Relaxed structures: P63/mmc Dy(0001) on Pnma GeSe(100)

6 cells of Dy(0001) on 4 of GeSe(100), with [11-20] along [010]; the film is strained by +4.6% and −2.8% in the plane and −0.6% along its normal. The learned potential PET-MAD placed the film on the substrate, for up to three pairs of terminations. DFT then relaxed up to 6 Å on each side of the interface, with the rest of the substrate held and the rest of the film rigid, and the same atoms of each slab alone.

The interface (Dy30Ge40Se40), relaxed in r2SCAN+rVV10:
110
Lattice="3.7854 0 0 0 18.2844 0 0 0 51.2" pbc="T T F"
Ge 2.833 2.819 6.543
Ge 2.833 7.391 6.543
Ge 2.833 11.962 6.543
Ge 2.833 16.533 6.543
Se 0.943 4.536 6.755
Se 0.943 9.107 6.755
Se 0.943 13.678 6.755
Se 0.943 18.25 6.755
Se 2.837 2.262 9.015
Se 2.837 6.833 9.015
Se 2.837 11.404 9.015
Se 2.837 15.975 9.015
Ge 0.944 0.552 9.231
Ge 0.944 5.123 9.231
Ge 0.944 9.694 9.231
Ge 0.944 14.265 9.231
Ge 2.839 4.04 12.059
Ge 2.839 8.611 12.059
Ge 2.839 13.182 12.059
Ge 2.839 17.753 12.059
Se 0.946 2.337 12.327
Se 0.946 6.908 12.327
Se 0.946 11.479 12.327
Se 0.946 16.05 12.327
Se 2.839 0.052 14.555
Se 2.839 4.623 14.555
Se 2.839 9.194 14.555
Se 2.839 13.765 14.555
Ge 0.946 1.754 14.823
Ge 0.946 6.325 14.823
Ge 0.946 10.896 14.823
Ge 0.946 15.467 14.823
Ge 2.839 2.817 17.511
Ge 2.839 7.388 17.511
Ge 2.839 11.959 17.511
Ge 2.839 16.53 17.511
Se 0.946 4.519 17.779
Se 0.946 9.091 17.779
Se 0.946 13.662 17.779
Se 0.946 18.233 17.779
Se 2.839 2.234 20.007
Se 2.839 6.805 20.007
Se 2.839 11.376 20.007
Se 2.839 15.947 20.007
Ge 0.946 0.531 20.275
Ge 0.946 5.103 20.275
Ge 0.946 9.674 20.275
Ge 0.946 14.245 20.275
Ge 2.839 4.04 22.963
Ge 2.839 8.611 22.963
Ge 2.839 13.182 22.963
Ge 2.839 17.753 22.963
Se 0.946 2.337 23.231
Se 0.946 6.908 23.231
Se 0.946 11.479 23.231
Se 0.946 16.05 23.231
Se 2.839 0.052 25.459
Se 2.839 4.623 25.459
Se 2.839 9.194 25.459
Se 2.839 13.765 25.459
Ge 0.946 1.754 25.727
Ge 0.946 6.325 25.727
Ge 0.946 10.896 25.727
Ge 0.946 15.467 25.727
Ge 2.701 16.876 27.766
Ge 2.568 2.517 28.473
Ge 2.584 6.86 28.563
Se 0.855 0.056 28.726
Ge 0.658 11.745 28.667
Se 0.714 4.274 28.762
Se 2.552 13.476 28.831
Se 0.723 8.563 28.862
Se 0.689 15.511 31.093
Ge 0.671 4.376 31.228
Ge 1.21 8.914 31.222
Ge 1.423 17.985 31.192
Se 2.568 2.25 31.269
Se 2.577 6.429 31.294
Se 0.626 11.466 31.286
Ge 2.569 13.698 31.296
Dy 2.63 10.359 33.166
Dy 2.701 16.482 33.173
Dy 0.585 1.364 33.307
Dy 2.534 4.3 33.39
Dy 0.608 7.269 33.397
Dy 0.707 13.458 33.422
Dy 2.523 8.256 36.132
Dy 0.687 11.27 36.126
Dy 0.748 17.381 36.064
Dy 2.563 2.134 36.185
Dy 0.659 5.18 36.187
Dy 2.604 14.342 36.156
Dy 0.681 1.228 38.918
Dy 2.573 4.275 38.918
Dy 0.681 7.322 38.918
Dy 2.573 10.37 38.918
Dy 0.681 13.417 38.918
Dy 2.573 16.465 38.918
Dy 2.571 2.159 41.766
Dy 0.678 5.206 41.766
Dy 2.571 8.254 41.766
Dy 0.678 11.301 41.766
Dy 2.571 14.349 41.766
Dy 0.678 17.396 41.766
Dy 0.677 1.256 44.486
Dy 2.57 4.303 44.486
Dy 0.677 7.351 44.486
Dy 2.57 10.398 44.486
Dy 0.677 13.445 44.486
Dy 2.57 16.493 44.486

The strained slab of P63/mmc Dy(0001) alone (Dy30), relaxed in r2SCAN+rVV10:
30
Lattice="3.7854 0 0 0 18.2844 0 0 0 25.6" pbc="T T F"
Dy 0.679 1.231 7.29
Dy 2.572 4.278 7.29
Dy 0.679 7.326 7.29
Dy 2.572 10.373 7.29
Dy 0.679 13.421 7.29
Dy 2.572 16.468 7.29
Dy 2.572 2.11 9.994
Dy 0.68 5.157 9.994
Dy 2.572 8.204 9.994
Dy 0.68 11.252 9.994
Dy 2.572 14.299 9.994
Dy 0.68 17.347 9.994
Dy 0.68 1.206 12.8
Dy 2.573 4.253 12.8
Dy 0.68 7.3 12.8
Dy 2.573 10.348 12.8
Dy 0.68 13.395 12.8
Dy 2.573 16.443 12.8
Dy 2.57 2.137 15.648
Dy 0.678 5.184 15.648
Dy 2.57 8.232 15.648
Dy 0.678 11.279 15.648
Dy 2.57 14.327 15.648
Dy 0.678 17.374 15.648
Dy 0.677 1.234 18.368
Dy 2.569 4.281 18.368
Dy 0.677 7.329 18.368
Dy 2.569 10.376 18.368
Dy 0.677 13.423 18.368
Dy 2.569 16.471 18.368
